Relaxed point defects in La2MgSnO6 (P21/c)

Each is one defect in a periodic cell, named by the atoms that it adds and removes. Nearby atoms may have rearranged, and its site needn't be the most stable one. Unless it was free, the lattice is the bulk crystal's, which may come from another functional.

O in place of one La atom (La15Mg8O49Sn8, charge +1), loosely relaxed in r2SCAN:
80
Lattice="-11.2792 0 -0.0006 -5.6207 5.7321 8.0324 5.6207 5.7321 -8.0324" pbc="T T T"
Mg -0.003 5.716 -7.992
La -2.793 5.449 -6.029
La 2.928 5.539 -6.039
O -5.149 5.893 -6.025
O 0.557 5.781 -5.904
O -7.23 6.997 -4.503
O -6.829 4.079 -4.412
O -1.714 6.917 -4.426
O -1.062 4.036 -4.325
Sn -5.693 5.749 -4.023
Mg -8.477 8.52 -3.976
Sn -0.049 5.806 -3.928
O -3.988 4.558 -3.727
O -4.482 7.428 -3.665
O 1.003 7.532 -3.745
O 1.699 4.55 -3.203
O -7.822 2.484 -2.004
O -2.449 2.698 -2.008
La -0.108 2.957 -2.029
La -5.534 3.12 -2.013
O -9.017 5.177 -2.02
O -5.87 5.56 -2.015
O -0.635 5.593 -2.006
La -2.972 6.008 -2.024
O -2.323 8.477 -1.992
O -7.985 8.773 -2.011
La -5.633 8.817 -2.026
La 0.056 8.847 -1.992
O -9.593 4.555 -0.851
O -10.098 1.753 -0.374
O -4.462 7.45 -0.37
O -3.991 10.272 -0.37
O -4.475 1.677 -0.318
O -3.96 4.554 -0.333
O -10.238 7.545 -0.262
O -9.623 10.294 -0.332
Sn -8.37 2.801 -0.063
Mg -0.045 5.811 -0.079
Sn -8.466 8.526 -0.052
Mg -11.26 0.026 -0.007
Sn -2.823 2.869 0.01
Mg -5.674 5.745 -0.017
Sn -2.819 8.625 0.027
O -1.638 1.213 0.339
O -1.125 4.033 0.33
O -6.819 4.057 0.361
O -1.692 6.946 0.419
O -6.843 9.801 0.383
O -1.187 9.816 0.39
O -7.256 1.166 0.471
O -7.217 7.001 0.46
O -8.986 3.153 1.88
O -10.704 5.833 1.94
La -11.33 2.648 2.003
La -5.678 2.625 2.025
O -3.297 3.016 2.002
La -8.322 5.538 2.01
La -2.766 5.475 2.017
O -5.134 5.901 2.011
La -11.304 8.364 1.98
La -5.686 8.391 1.984
O -8.916 8.735 1.993
O -3.326 8.831 2.058
O -12.435 4.085 3.613
O -6.799 4.099 3.603
O -12.87 6.904 3.561
O -7.26 6.943 3.671
Mg -8.444 2.892 3.99
Sn -11.24 5.72 3.957
Sn -5.617 5.759 4.012
Mg -8.456 8.586 4.001
Mg -14.005 8.522 4.062
O -9.608 4.543 4.368
O -3.986 4.569 4.365
O -10.109 7.395 4.355
O -4.458 7.445 4.39
O -11.685 5.554 5.998
O -6.123 5.632 6.014
La -14.05 5.802 6.023
La -8.531 5.937 6.023

O in place of one Mg atom (La16Mg7O49Sn8, charge -4), loosely relaxed in r2SCAN:
80
Lattice="-11.2792 0 -0.0006 -5.6207 5.7321 8.0324 5.6207 5.7321 -8.0324" pbc="T T T"
La 2.915 5.424 -6.136
O 0.491 5.826 -6.015
La -2.965 5.745 -5.911
O -5.287 5.79 -5.923
O -6.879 4.017 -4.429
O -7.355 6.915 -4.426
O -1.251 4.139 -4.344
O -1.621 7.002 -4.331
Mg -2.878 2.9 -4.01
Sn -5.755 5.696 -3.959
Sn -0.006 5.747 -4.023
O -4.471 7.311 -3.667
O -4.104 4.503 -3.565
O 1.581 4.514 -3.578
O 1.15 7.41 -3.619
La -5.551 8.861 -2.071
O -7.992 2.711 -1.969
O -2.323 2.751 -2.013
La -5.663 3.028 -2.002
O -6.282 5.543 -2.003
O -0.505 5.61 -2.009
La -2.891 5.947 -2.026
O -7.914 8.445 -2.045
O -2.457 8.48 -2.024
La -0.06 8.824 -1.956
La 0.042 3.113 -1.949
La -8.634 6.061 -1.942
O -9.971 9.904 -0.629
O -4.402 7.237 -0.543
O -4.513 1.69 -0.423
O -4.078 4.511 -0.434
O -9.678 4.56 -0.364
O -10.068 7.348 -0.363
O -3.917 10.34 -0.394
O -10.063 1.761 -0.322
Sn -2.902 2.898 -0.022
Sn -8.457 2.952 0.036
Mg -5.71 5.768 -0.013
Mg -0.034 5.756 0.013
Sn -2.943 8.538 -0.004
Sn -8.361 8.752 -0.028
Mg -5.828 11.356 0.027
O -6.202 9.181 0.128
O -7.872 10.8 0.158
O -1.213 4.056 0.335
O -1.717 6.881 0.318
O -1.808 1.251 0.39
O -7.431 6.888 0.392
O -1.336 9.656 0.436
O -6.901 4.205 0.462
O -7.11 1.556 0.612
La -11.443 2.446 1.867
La -11.266 8.491 1.884
La -5.69 2.687 2.032
O -9.099 3.019 2.031
O -3.336 3.098 1.988
La -2.747 5.523 2.024
La -8.494 5.553 1.997
O -5.12 5.916 1.997
O -10.833 5.985 2.019
O -3.442 8.659 2.002
O -8.904 8.852 1.985
La -5.776 8.368 2.115
O -12.422 4.056 3.536
O -6.889 4.109 3.533
O -12.96 6.942 3.587
O -7.325 6.954 3.583
Mg -8.508 2.919 4.005
Mg -2.821 2.889 4.01
Sn -5.677 5.728 3.965
Sn -11.338 5.765 4.022
Mg -2.854 8.566 4.035
O -4.019 4.556 4.337
O -9.666 4.6 4.415
O -10.14 7.419 4.409
O -4.555 7.423 4.436
O -6.209 5.567 5.886
O -11.887 5.606 5.995
La -8.46 5.983 6.076
La -14.427 5.885 6.226

O in place of one Mg atom (La16Mg7O49Sn8, charge -3, atomic moments summing to 0.9 μB), loosely relaxed in r2SCAN:
80
Lattice="-11.2792 0 -0.0006 -5.6207 5.7321 8.0324 5.6207 5.7321 -8.0324" pbc="T T T"
La 2.935 5.426 -6.147
O 0.509 5.856 -6.012
La -2.981 5.689 -5.927
O -5.291 5.808 -5.929
O -6.886 4.03 -4.413
O -1.255 4.126 -4.371
O -7.367 6.921 -4.418
O -1.662 6.961 -4.377
Mg -2.888 2.901 -4.014
Sn -5.756 5.71 -3.965
Sn -0.023 5.749 -4.024
O -4.474 7.325 -3.679
O -4.101 4.522 -3.586
O 1.565 4.51 -3.591
O 1.112 7.423 -3.594
La -5.573 8.853 -2.151
O -7.989 2.724 -1.98
O -2.358 2.762 -2.008
La -5.662 3.064 -2.016
O -6.283 5.561 -2.006
O -0.53 5.578 -2.016
La -8.643 6.028 -1.993
La -2.895 5.958 -2.021
O -7.928 8.424 -2.025
O -2.437 8.463 -2.028
La 0.019 3.092 -1.942
La -0.052 8.905 -1.91
O -9.883 10.021 -0.573
O -4.469 7.316 -0.532
O -4.556 1.726 -0.392
O -4.077 4.547 -0.43
O -9.679 4.575 -0.375
O -10.112 7.372 -0.375
O -3.867 10.378 -0.385
O -10.066 1.757 -0.341
Sn -2.921 2.916 -0.01
Sn -8.471 2.955 0.023
Mg -5.715 5.778 -0.01
Mg -0.052 5.751 0.006
Sn -2.943 8.548 -0.011
Sn -8.452 8.65 -0.025
Mg -5.705 11.419 0.009
O -6.138 9.234 0.112
O -7.622 10.56 0.198
O -1.756 6.86 0.316
O -1.823 1.268 0.384
O -1.224 4.055 0.351
O -7.421 6.905 0.423
O -1.299 9.624 0.423
O -6.887 4.172 0.451
O -7.218 1.452 0.556
La -11.435 2.457 1.858
La -11.31 8.454 1.945
La -5.723 2.64 2.007
O -9.086 3.028 2.023
O -3.378 3.113 2.001
La -8.49 5.524 2.02
La -2.756 5.518 2.031
O -5.126 5.933 2.005
O -10.834 5.971 2.012
O -3.432 8.67 2.002
O -8.945 8.836 1.988
La -5.759 8.36 2.161
O -6.863 4.09 3.538
O -12.419 4.047 3.565
O -12.955 6.944 3.597
O -7.32 6.951 3.598
Mg -8.491 2.903 4
Mg -2.849 2.885 4.014
Sn -5.665 5.719 3.975
Sn -11.33 5.765 4.015
Mg -2.86 8.573 4.036
O -9.654 4.6 4.397
O -3.993 4.582 4.385
O -10.148 7.428 4.397
O -4.548 7.421 4.433
O -6.22 5.58 5.893
O -11.854 5.609 5.998
La -8.461 6.009 6.06
La -14.34 5.905 6.216
